Relaxed structures: In0.75Ga0.25As/GaSb on AlAs0.25Sb0.75(001)

Each layer is strained to the substrate's lattice, and an alloy is one quasirandom cell.

A superlattice of the two layers (As24Ga29In19Sb24), relaxed in r2SCAN:
96
Lattice="8.5419 0 0 0 8.5419 0 0 0 36.2499" pbc="T T T"
In 0.001 4.275 0.743
Ga 4.269 4.276 0.691
In 0.002 8.538 0.742
In 4.27 8.537 0.699
As 2.259 4.283 2.15
As 6.282 4.275 2.136
As 2.16 8.527 2.243
As 6.384 8.536 2.231
In 2.205 2.155 3.711
In 6.337 2.157 3.709
In 6.341 6.383 3.727
In 2.207 6.384 3.76
As 8.54 2.148 5.125
As 8.526 6.396 5.175
As 4.272 2.136 5.341
As 4.297 6.406 5.387
Ga 4.285 0.023 6.696
In 8.514 0.024 6.668
Ga 4.286 4.249 6.687
In 8.515 4.25 6.666
As 2.228 4.269 8.033
As 2.235 0.002 8.062
As 6.304 4.177 8.121
As 6.293 0.1 8.15
In 2.184 2.153 9.569
Ga 6.335 2.159 9.563
In 2.198 6.389 9.568
In 6.346 6.393 9.567
As 8.432 2.137 10.904
As 0 6.41 10.997
As 4.363 2.23 11.076
As 4.274 6.311 11.17
In 4.291 0.023 12.541
In 8.517 0.027 12.483
In 8.521 4.248 12.481
Ga 4.294 4.25 12.531
As 2.225 4.245 13.907
As 2.119 0.019 14.004
As 6.319 4.265 13.954
As 6.42 0.003 14.054
In 2.153 2.159 15.513
In 6.392 2.161 15.531
In 2.153 6.379 15.472
In 6.393 6.379 15.52
As 0.007 2.157 17.045
As 0.014 6.383 17.027
As 4.267 2.139 17.079
As 4.26 6.401 17.06
Ga 0.006 8.537 18.343
Ga 0.006 4.274 18.376
Ga 4.267 4.273 18.394
Ga 4.268 8.538 18.381
Sb 2.131 4.271 19.922
Sb 6.413 4.273 19.912
Sb 2.128 8.539 19.905
Sb 6.417 8.538 19.896
Ga 2.133 2.131 21.443
Ga 6.414 2.131 21.434
Ga 2.133 6.409 21.445
Ga 6.413 6.409 21.439
Sb 0.001 2.133 22.981
Sb 4.276 2.132 22.972
Sb 0.001 6.407 22.983
Sb 4.275 6.408 22.974
Ga 0.001 0 24.515
Ga 4.274 0 24.512
Ga 0.001 4.27 24.515
Ga 4.274 4.27 24.511
Sb 2.138 0 26.046
Sb 6.408 -0.001 26.048
Sb 2.137 4.27 26.05
Sb 6.409 4.27 26.052
Ga 2.137 2.132 27.585
Ga 6.41 2.132 27.585
Ga 2.137 6.409 27.585
Ga 6.41 6.409 27.586
Sb 0.003 2.127 29.126
Sb 4.273 2.132 29.118
Sb 0.003 6.415 29.127
Sb 4.273 6.409 29.118
Ga 0.001 4.27 30.648
Ga 4.273 4.27 30.648
Ga 0.001 0.001 30.686
Ga 4.273 0 30.659
Sb 2.155 0 32.214
Sb 6.39 0.001 32.216
Sb 2.137 4.27 32.176
Sb 6.409 4.27 32.178
Ga 2.156 2.154 33.735
Ga 6.389 2.154 33.739
Ga 2.156 6.388 33.733
Ga 6.389 6.388 33.735
Sb 0.004 2.137 35.233
Sb 0.003 6.405 35.226
Sb 4.27 2.221 35.296
Sb 4.271 6.321 35.289
